Relaxed surfaces of FeIr3 (P63/mmc)

Miller indices refer to the conventional cell with roughly a = 5.4 Å, c = 4.3 Å. A slab's termination, or an adsorbate's site, needn't be the most stable one. Unless it was free, the lattice is the bulk crystal's, which may come from another functional.

A (0001) slab (8 Fe and 24 Ir atoms), relaxed in RPBE:
32
Lattice="5.477 0 0 0 9.4535 0 0 0 20.86" pbc="T T F"
Ir 0 1.588 7.197
Fe 2.739 1.56 7.219
Ir 1.357 3.913 7.195
Ir 4.12 3.913 7.195
Fe 0 6.287 7.219
Ir 2.739 6.315 7.197
Ir 1.382 8.639 7.195
Ir 4.095 8.639 7.195
Ir 1.388 0.797 9.347
Ir 4.09 0.797 9.347
Fe 0 3.141 9.337
Ir 2.739 3.135 9.34
Ir 1.351 5.523 9.347
Ir 4.126 5.523 9.347
Ir 0 7.861 9.34
Fe 2.739 7.868 9.337
Ir 0 1.592 11.52
Fe 2.739 1.586 11.523
Ir 1.351 3.93 11.513
Ir 4.126 3.93 11.513
Fe 0 6.313 11.523
Ir 2.739 6.319 11.52
Ir 1.388 8.657 11.513
Ir 4.09 8.657 11.513
Fe 0 3.167 13.641
Fe 2.739 7.894 13.641
Ir 1.382 0.814 13.665
Ir 4.095 0.814 13.665
Ir 2.739 3.139 13.663
Ir 1.357 5.541 13.665
Ir 4.12 5.541 13.665
Ir 0 7.865 13.663

A (0001) slab with O added as an adsorbate (16 Fe, 48 Ir and 1 O atoms, net moment 0.1 μB), relaxed in RPBE with the first 32 atoms held:
65
Lattice="5.477 9.4535 0 -5.477 9.4535 0 0 0 20.86" pbc="T T F"
Ir 0 1.588 5.947
Ir -1.357 3.913 5.945
Ir 1.357 3.913 5.945
Ir -2.739 6.315 5.947
Ir 2.739 6.315 5.947
Ir -4.095 8.639 5.945
Ir -1.382 8.639 5.945
Ir 1.382 8.639 5.945
Ir 4.095 8.639 5.945
Ir 0 11.042 5.947
Ir -1.357 13.366 5.945
Ir 1.357 13.366 5.945
Fe 0 6.287 5.969
Fe -2.739 11.013 5.969
Fe 2.739 11.013 5.969
Fe 0 15.74 5.969
Fe 0 3.141 8.087
Ir -1.351 5.523 8.097
Ir 1.351 5.523 8.097
Fe -2.739 7.868 8.087
Ir 0 7.861 8.09
Fe 2.739 7.868 8.087
Ir -4.09 10.25 8.097
Ir -1.388 10.25 8.097
Ir 1.388 10.25 8.097
Ir 4.09 10.25 8.097
Ir -2.739 12.588 8.09
Fe 0 12.595 8.087
Ir 2.739 12.588 8.09
Ir -1.351 14.977 8.097
Ir 1.351 14.977 8.097
Ir 0 17.315 8.09
Ir 0.008 1.586 10.28
Ir -1.353 3.933 10.253
Ir 1.363 3.926 10.273
Ir -2.739 6.317 10.262
Fe 0 6.311 10.27
Ir 2.739 6.32 10.27
Ir -4.09 8.666 10.271
Ir -1.387 8.666 10.271
Ir 1.39 8.657 10.264
Ir 4.087 8.657 10.264
Fe -2.739 11.033 10.25
Ir -0.008 11.039 10.28
Fe 2.739 11.039 10.271
Ir -1.363 13.379 10.273
Ir 1.353 13.386 10.253
Fe 0 15.765 10.27
Fe -0.054 3.201 12.37
Ir -1.353 5.544 12.407
Ir 1.356 5.546 12.417
Fe -2.739 7.83 12.384
Ir 0.008 7.859 12.411
Fe 2.739 7.892 12.397
Ir 1.386 10.27 12.414
Ir 4.091 10.27 12.414
Ir 2.739 12.588 12.405
Fe 0.054 12.655 12.37
Ir -1.356 15 12.417
Ir 1.353 14.997 12.407
Ir -0.008 17.312 12.411
Ir -4.156 10.227 12.473
Ir -1.321 10.227 12.473
Ir -2.739 12.666 12.479
O -2.739 11.03 13.696

A (0001) slab with O added as an adsorbate (16 Fe, 48 Ir and 1 O atoms, net moment 0.1 μB), relaxed in RPBE with the first 32 atoms held:
65
Lattice="5.477 9.4535 0 -5.477 9.4535 0 0 0 20.86" pbc="T T F"
Ir 0 1.588 5.947
Ir -1.357 3.913 5.945
Ir 1.357 3.913 5.945
Ir -2.739 6.315 5.947
Ir 2.739 6.315 5.947
Ir -4.095 8.639 5.945
Ir -1.382 8.639 5.945
Ir 1.382 8.639 5.945
Ir 4.095 8.639 5.945
Ir 0 11.042 5.947
Ir -1.357 13.366 5.945
Ir 1.357 13.366 5.945
Fe 0 6.287 5.969
Fe -2.739 11.013 5.969
Fe 2.739 11.013 5.969
Fe 0 15.74 5.969
Fe 0 3.141 8.087
Ir -1.351 5.523 8.097
Ir 1.351 5.523 8.097
Fe -2.739 7.868 8.087
Ir 0 7.861 8.09
Fe 2.739 7.868 8.087
Ir -4.09 10.25 8.097
Ir -1.388 10.25 8.097
Ir 1.388 10.25 8.097
Ir 4.09 10.25 8.097
Ir -2.739 12.588 8.09
Fe 0 12.595 8.087
Ir 2.739 12.588 8.09
Ir -1.351 14.977 8.097
Ir 1.351 14.977 8.097
Ir 0 17.315 8.09
Ir -1.351 3.926 10.249
Ir -1.385 8.655 10.25
Ir -0.004 1.592 10.256
Ir 1.352 3.928 10.262
Ir -2.74 6.323 10.281
Fe -0.006 6.328 10.273
Ir 2.744 6.317 10.265
Ir 1.373 8.644 10.289
Ir -4.085 8.654 10.279
Ir 4.086 8.656 10.263
Fe -2.721 11.021 10.284
Ir -0.019 11.041 10.295
Fe 2.736 11.035 10.26
Ir -1.35 13.386 10.26
Ir 1.349 13.378 10.264
Fe -0.002 15.763 10.272
Fe 0.013 3.168 12.384
Ir -1.353 5.478 12.389
Ir 1.355 5.551 12.4
Fe 2.728 7.889 12.4
Ir -4.144 10.305 12.399
Ir 1.429 10.292 12.401
Ir 4.103 10.264 12.416
Ir -2.723 12.583 12.402
Fe -0.012 12.605 12.397
Ir 2.748 12.598 12.416
Ir -1.362 14.995 12.411
Ir 1.346 14.992 12.414
Ir -0.005 17.308 12.416
Fe -2.79 7.839 12.467
Ir 0.074 7.837 12.506
Ir -1.38 10.326 12.496
O -1.441 8.635 13.625

A (0001) slab with O added as an adsorbate (16 Fe, 48 Ir and 1 O atoms, net moment 0.1 μB), relaxed in RPBE with the first 32 atoms held:
65
Lattice="5.477 9.4535 0 -5.477 9.4535 0 0 0 20.86" pbc="T T F"
Ir 0 1.588 5.947
Ir -1.357 3.913 5.945
Ir 1.357 3.913 5.945
Ir -2.739 6.315 5.947
Ir 2.739 6.315 5.947
Ir -4.095 8.639 5.945
Ir -1.382 8.639 5.945
Ir 1.382 8.639 5.945
Ir 4.095 8.639 5.945
Ir 0 11.042 5.947
Ir -1.357 13.366 5.945
Ir 1.357 13.366 5.945
Fe 0 6.287 5.969
Fe -2.739 11.013 5.969
Fe 2.739 11.013 5.969
Fe 0 15.74 5.969
Fe 0 3.141 8.087
Ir -1.351 5.523 8.097
Ir 1.351 5.523 8.097
Fe -2.739 7.868 8.087
Ir 0 7.861 8.09
Fe 2.739 7.868 8.087
Ir -4.09 10.25 8.097
Ir -1.388 10.25 8.097
Ir 1.388 10.25 8.097
Ir 4.09 10.25 8.097
Ir -2.739 12.588 8.09
Fe 0 12.595 8.087
Ir 2.739 12.588 8.09
Ir -1.351 14.977 8.097
Ir 1.351 14.977 8.097
Ir 0 17.315 8.09
Ir 0.01 1.588 10.288
Ir -1.349 3.927 10.272
Ir 1.355 3.928 10.284
Ir -2.741 6.322 10.264
Fe -0.003 6.308 10.27
Ir 2.735 6.32 10.263
Ir -4.086 8.659 10.265
Ir -1.396 8.66 10.263
Ir 1.383 8.66 10.261
Ir 4.086 8.661 10.256
Fe -2.748 11.045 10.281
Ir -0.007 11.05 10.266
Fe 2.736 11.046 10.267
Ir -1.354 13.374 10.266
Ir 1.346 13.385 10.259
Fe -0.005 15.768 10.262
Ir -1.366 5.544 12.413
Ir 1.354 5.622 12.407
Fe -2.759 7.91 12.385
Ir -0.029 7.871 12.415
Fe 2.737 7.893 12.387
Ir -1.357 10.248 12.407
Ir 4.021 10.232 12.403
Ir 1.359 10.289 12.416
Fe -0.026 12.629 12.382
Ir 2.735 12.598 12.412
Ir -1.359 14.993 12.402
Ir 1.351 14.998 12.409
Ir 0.002 17.324 12.401
Fe -0.045 3.182 12.49
Ir -4.13 10.194 12.493
Ir -2.68 12.651 12.491
O 1.329 2.413 13.664

A (0001) slab with CO added as an adsorbate (1 C, 16 Fe, 48 Ir and 1 O atoms), relaxed in RPBE with the first 32 atoms held:
66
Lattice="5.477 9.4535 0 -5.477 9.4535 0 0 0 20.86" pbc="T T F"
Ir 0 1.588 5.947
Ir -1.357 3.913 5.945
Ir 1.357 3.913 5.945
Ir -2.739 6.315 5.947
Ir 2.739 6.315 5.947
Ir -4.095 8.639 5.945
Ir -1.382 8.639 5.945
Ir 1.382 8.639 5.945
Ir 4.095 8.639 5.945
Ir 0 11.042 5.947
Ir -1.357 13.366 5.945
Ir 1.357 13.366 5.945
Fe 0 6.287 5.969
Fe -2.739 11.013 5.969
Fe 2.739 11.013 5.969
Fe 0 15.74 5.969
Fe 0 3.141 8.087
Ir -1.351 5.523 8.097
Ir 1.351 5.523 8.097
Fe -2.739 7.868 8.087
Ir 0 7.861 8.09
Fe 2.739 7.868 8.087
Ir -4.09 10.25 8.097
Ir -1.388 10.25 8.097
Ir 1.388 10.25 8.097
Ir 4.09 10.25 8.097
Ir -2.739 12.588 8.09
Fe 0 12.595 8.087
Ir 2.739 12.588 8.09
Ir -1.351 14.977 8.097
Ir 1.351 14.977 8.097
Ir 0 17.315 8.09
Ir 0.01 1.598 10.271
Ir -1.347 3.932 10.265
Ir 1.344 3.951 10.28
Ir -2.739 6.316 10.267
Fe 0.013 6.302 10.268
Ir 2.713 6.316 10.29
Ir 4.088 8.646 10.268
Ir -4.092 8.657 10.254
Ir -1.386 8.655 10.262
Ir 1.387 8.65 10.263
Fe -2.742 11.044 10.273
Ir 0.001 11.046 10.265
Fe 2.738 11.035 10.269
Ir -1.357 13.386 10.261
Ir 1.35 13.381 10.26
Fe 0 15.765 10.271
Fe 0.001 3.153 12.389
Ir -1.377 5.566 12.398
Fe -2.747 7.897 12.382
Ir -0.031 7.877 12.398
Fe 2.746 7.899 12.385
Ir -4.096 10.267 12.412
Ir -1.378 10.257 12.414
Ir 1.385 10.273 12.408
Ir 4.1 10.267 12.407
Ir -2.695 12.568 12.406
Fe 0.008 12.614 12.386
Ir 2.738 12.584 12.408
Ir -1.315 14.972 12.404
Ir 1.369 14.996 12.415
Ir 0.007 17.318 12.412
Ir 1.385 5.525 12.674
C 1.282 5.538 14.523
O 1.246 5.54 15.686
